Relaxed structures: Pm-3m ScF3(110) on R-3 BaSnF6(01-12)

3 cells of ScF3(110) on 2 of BaSnF6(01-12), with [1-11] along [2-1-10]; the film is strained by +4.8% and −1.2% in the plane and −2.1% along its normal. The learned potential PET-MAD placed the film on the substrate, for up to three pairs of terminations. DFT then relaxed up to 6 Å on each side of the interface, with the rest of the substrate held and the rest of the film rigid, and the same atoms of each slab alone.

The interface (12 Ba, 135 F, 21 Sc and 12 Sn atoms), relaxed in r2SCAN+rVV10:
180
Lattice="0 7.32 0 -9.7594 0 0 0 0 53.76" pbc="T T F"
F -6.445 6.936 7.292
F -1.565 6.936 7.292
F -9.527 1.645 8.285
F -4.647 1.645 8.285
F -9.081 5.898 8.556
F -4.201 5.898 8.556
Sn -5.532 7.311 8.937
Sn -0.653 7.311 8.937
Ba -7.923 3.636 9.237
Ba -3.043 3.636 9.237
F -7.045 1.141 9.605
F -2.166 1.141 9.605
F -6.557 5.864 9.92
F -1.677 5.864 9.92
F -5.565 3.308 10.491
F -0.685 3.308 10.491
F -9.675 0.346 10.764
F -4.796 0.346 10.764
F -8.815 5.145 11.458
F -3.935 5.145 11.458
F -8.221 2.564 11.789
F -3.341 2.564 11.789
Ba -7.311 7.314 12.208
Ba -2.431 7.314 12.208
Sn -4.896 3.664 12.328
Sn -0.016 3.664 12.328
F -6.475 4.735 12.81
F -1.595 4.735 12.81
F -5.834 2.158 13.179
F -0.954 2.158 13.179
F -4.951 6.905 13.662
F -0.071 6.905 13.662
F -9.083 4.075 14.12
F -4.203 4.075 14.12
F -8.2 1.502 14.603
F -3.32 1.502 14.603
F -7.577 6.233 14.963
F -2.698 6.233 14.963
Sn -9.151 0 15.476
Sn -4.272 0 15.476
Ba -6.712 3.66 15.476
Ba -1.832 3.66 15.476
F -5.846 1.087 15.989
F -0.966 1.087 15.989
F -5.223 5.818 16.348
F -0.343 5.818 16.348
F -9.22 3.245 16.831
F -4.34 3.245 16.831
F -8.472 0.415 17.29
F -3.593 0.415 17.29
F -7.589 5.162 17.772
F -2.71 5.162 17.772
F -6.967 2.573 18.132
F -2.087 2.573 18.132
Ba -6.101 0 18.645
Ba -1.221 0 18.645
Sn -8.541 3.66 18.645
Sn -3.661 3.66 18.645
F -5.235 4.747 19.158
F -0.355 4.747 19.158
F -9.492 2.158 19.517
F -4.612 2.158 19.517
F -8.609 6.905 20
F -3.729 6.905 20
F -7.862 4.075 20.459
F -2.982 4.075 20.459
F -7.015 1.503 20.954
F -2.099 1.5 20.977
F -1.47 6.227 21.315
F -6.372 6.25 21.307
Ba -5.479 3.667 21.788
Sn -7.956 7.316 21.812
Sn -3.041 7.306 21.817
Ba -0.589 3.647 21.895
F -4.612 1.082 22.297
F -9.515 1.071 22.369
F -8.86 5.803 22.693
F -4.002 5.806 22.656
F -7.894 3.188 23.265
F -3.108 3.259 23.313
F -7.256 0.423 23.608
F -2.411 0.364 23.654
F -6.341 5.194 24.076
F -1.386 5.118 24.187
F -5.455 2.723 24.387
F -0.981 2.506 24.589
Ba -4.999 0.048 24.89
Sn -7.106 3.641 25.03
Sn -2.447 3.715 25.111
Ba -9.725 7.308 25.125
F -3.825 5.014 25.51
F -8.762 4.513 25.571
F -7.444 1.941 25.882
F -3.399 2.318 26.253
F -7.293 6.678 26.409
F -2.314 0.006 26.629
F -6.137 4.3 26.678
F -1.454 4.221 26.776
F -9.756 1.804 26.956
F -4.934 7.109 27.663
Sc -6.644 5.809 28.026
Sc -3.199 0.977 28.06
Sc -0.135 3.318 28.122
F -8.3 4.639 28.197
F -1.824 2.256 28.696
F -4.405 2.15 29.232
F -7.363 7.126 29.343
F -5.692 4.683 29.406
F -0.903 4.718 29.381
F -2.679 6.978 29.44
F -8.935 2.244 29.495
Sc -8.208 0.936 30.812
Sc -4.965 3.361 30.771
F -3.305 4.524 30.815
Sc -1.721 5.806 30.808
F -0.1 7.062 30.764
F -6.588 2.159 30.881
F -9.029 2.147 32.18
F -4.149 2.147 32.18
F -5.776 4.587 32.18
F -0.896 4.587 32.18
F -7.402 7.027 32.18
F -2.523 7.027 32.18
Sc -3.336 0.927 33.575
F -1.71 2.147 33.575
Sc -0.083 3.367 33.575
F -8.216 4.587 33.575
Sc -6.589 5.807 33.575
F -4.963 7.027 33.575
F -9.029 2.147 34.97
F -4.149 2.147 34.97
F -5.776 4.587 34.97
F -0.896 4.587 34.97
F -7.402 7.027 34.97
F -2.523 7.027 34.97
Sc -8.216 0.927 36.365
F -6.589 2.147 36.365
Sc -4.963 3.367 36.365
F -3.336 4.587 36.365
Sc -1.71 5.807 36.365
F -0.083 7.027 36.365
F -9.029 2.147 37.76
F -4.149 2.147 37.76
F -5.776 4.587 37.76
F -0.896 4.587 37.76
F -7.402 7.027 37.76
F -2.523 7.027 37.76
Sc -3.336 0.927 39.155
F -1.71 2.147 39.155
Sc -0.083 3.367 39.155
F -8.216 4.587 39.155
Sc -6.589 5.807 39.155
F -4.963 7.027 39.155
F -9.029 2.147 40.55
F -4.149 2.147 40.55
F -5.776 4.587 40.55
F -0.896 4.587 40.55
F -7.402 7.027 40.55
F -2.523 7.027 40.55
Sc -8.213 0.927 41.928
F -6.59 2.15 41.882
Sc -4.96 3.368 41.928
F -3.336 4.59 41.882
Sc -1.707 5.808 41.928
F -0.083 7.03 41.882
F -8.932 2.041 43.426
F -4.236 2.229 43.406
F -5.679 4.481 43.426
F -0.983 4.669 43.406
F -2.425 6.921 43.426
F -7.489 7.109 43.406
F -1.704 2.134 44.456
F -8.21 4.574 44.456
F -4.957 7.014 44.456
Sc -3.337 0.922 44.614
Sc -0.084 3.362 44.614
Sc -6.59 5.802 44.614
F -3.367 0.944 46.439
F -0.114 3.384 46.439
F -6.62 5.824 46.439

The strained slab of Pm-3m ScF3(110) alone (63 F and 21 Sc atoms), relaxed in r2SCAN+rVV10:
84
Lattice="0 7.32 0 -9.7594 0 0 0 0 33.6" pbc="T T F"
F -3.329 0.91 6.732
F -0.065 3.354 6.731
F -6.576 5.804 6.733
Sc -3.332 0.926 8.546
Sc -0.078 3.367 8.545
Sc -6.585 5.808 8.547
F -1.709 2.152 8.742
F -8.213 4.589 8.746
F -4.961 7.03 8.753
F -4.244 2.245 9.744
F -5.677 4.492 9.749
F -0.991 4.685 9.743
F -2.421 6.934 9.749
F -7.502 7.124 9.743
F -8.934 2.052 9.75
Sc -8.213 0.925 11.238
Sc -4.96 3.365 11.237
Sc -1.706 5.805 11.237
F -6.586 2.145 11.287
F -3.333 4.586 11.287
F -0.08 7.025 11.289
F -9.026 2.145 12.617
F -4.147 2.145 12.617
F -5.773 4.585 12.617
F -0.893 4.585 12.617
F -7.4 7.025 12.617
F -2.52 7.025 12.617
Sc -3.333 0.925 14.012
F -1.707 2.145 14.012
Sc -0.08 3.365 14.012
F -8.213 4.585 14.012
Sc -6.587 5.805 14.012
F -4.96 7.025 14.012
F -9.026 2.145 15.407
F -4.147 2.145 15.407
F -5.773 4.585 15.407
F -0.893 4.585 15.407
F -7.4 7.025 15.407
F -2.52 7.025 15.407
Sc -8.213 0.925 16.802
F -6.587 2.145 16.802
Sc -4.96 3.365 16.802
F -3.333 4.585 16.802
Sc -1.707 5.805 16.802
F -0.08 7.025 16.802
F -9.026 2.145 18.197
F -4.147 2.145 18.197
F -5.773 4.585 18.197
F -0.893 4.585 18.197
F -7.4 7.025 18.197
F -2.52 7.025 18.197
Sc -3.333 0.925 19.591
F -1.707 2.145 19.591
Sc -0.08 3.365 19.591
F -8.213 4.585 19.591
Sc -6.587 5.805 19.591
F -4.96 7.025 19.591
F -9.026 2.145 20.986
F -4.147 2.145 20.986
F -5.773 4.585 20.986
F -0.893 4.585 20.986
F -7.4 7.025 20.986
F -2.52 7.025 20.986
F -6.587 2.148 22.319
F -3.334 4.588 22.319
F -0.081 7.028 22.319
Sc -8.211 0.925 22.365
Sc -4.958 3.365 22.365
Sc -1.704 5.805 22.365
F -4.233 2.227 23.843
F -0.98 4.667 23.843
F -7.486 7.107 23.843
F -8.929 2.039 23.863
F -5.676 4.479 23.863
F -2.423 6.919 23.863
F -1.701 2.132 24.893
F -8.208 4.572 24.893
F -4.955 7.012 24.893
Sc -3.334 0.92 25.051
Sc -0.081 3.36 25.051
Sc -6.588 5.8 25.051
F -3.364 0.942 26.876
F -0.111 3.382 26.876
F -6.617 5.822 26.876
